Relaxed structures: F-43m BAs(110) on P4mm BaTiO3(110)

3 cells of BAs(110) on 2 of BaTiO3(110), with [1-1-2] along [1-10]; the film is strained by −2.5% and −4.0% in the plane and +1.2% along its normal. The learned potential PET-MAD placed the film on the substrate, for up to three pairs of terminations. DFT then relaxed up to 6 Å on each side of the interface, with the rest of the substrate held and the rest of the film rigid, and the same atoms of each slab alone.

The strained slab of F-43m BAs(110) alone (42 As and 42 B atoms), relaxed in r2SCAN+rVV10:
84
Lattice="0 5.6231 0 -8.0758 0 0 0 0 35.84" pbc="T T F"
As -5.526 0.639 6.565
As -0.142 2.513 6.566
As -2.834 4.388 6.566
B -7.45 0.757 7.138
B -2.066 2.631 7.138
B -4.758 4.506 7.139
B -4.921 1.428 8.485
As -2.901 1.451 8.511
B -7.613 3.303 8.485
As -5.592 3.325 8.511
B -2.229 5.177 8.485
As -0.209 5.2 8.511
B -7.613 0.493 10.238
As -5.589 0.515 10.206
B -2.23 2.368 10.238
As -0.205 2.389 10.206
B -4.922 4.242 10.237
As -2.897 4.264 10.206
B -4.925 1.423 11.929
As -2.9 1.446 11.928
B -7.617 3.297 11.929
As -5.592 3.32 11.928
B -2.233 5.171 11.929
As -0.208 5.195 11.928
B -7.617 0.486 13.64
As -5.592 0.509 13.64
B -2.233 2.36 13.64
As -0.208 2.383 13.64
B -4.925 4.234 13.64
As -2.9 4.258 13.64
B -4.925 1.423 15.351
As -2.9 1.446 15.351
B -7.617 3.297 15.351
As -5.592 3.32 15.351
B -2.233 5.171 15.351
As -0.208 5.195 15.351
B -7.617 0.486 17.062
As -5.592 0.509 17.062
B -2.233 2.36 17.062
As -0.208 2.383 17.062
B -4.925 4.234 17.062
As -2.9 4.258 17.062
B -4.925 1.423 18.773
As -2.9 1.446 18.773
B -7.617 3.297 18.773
As -5.592 3.32 18.773
B -2.233 5.171 18.773
As -0.208 5.195 18.773
B -7.617 0.486 20.484
As -5.592 0.509 20.484
B -2.233 2.36 20.484
As -0.208 2.383 20.484
B -4.925 4.234 20.484
As -2.9 4.258 20.484
B -4.925 1.423 22.195
As -2.9 1.446 22.195
B -7.617 3.297 22.195
As -5.592 3.32 22.195
B -2.233 5.171 22.195
As -0.208 5.195 22.195
B -7.617 0.486 23.907
As -5.592 0.509 23.906
B -2.233 2.36 23.907
As -0.208 2.383 23.906
B -4.925 4.234 23.907
As -2.9 4.258 23.906
B -4.926 1.425 25.595
As -2.899 1.45 25.623
B -7.617 3.299 25.595
As -5.591 3.324 25.623
B -2.234 5.174 25.595
As -0.207 5.198 25.623
As -5.593 0.509 27.32
As -0.209 2.383 27.32
As -2.901 4.258 27.32
B -7.613 0.49 27.356
B -2.229 2.364 27.356
B -4.921 4.238 27.356
B -4.761 1.676 28.688
B -7.453 3.551 28.688
B -2.07 5.425 28.688
As -2.84 1.555 29.256
As -5.532 3.43 29.256
As -0.148 5.304 29.256
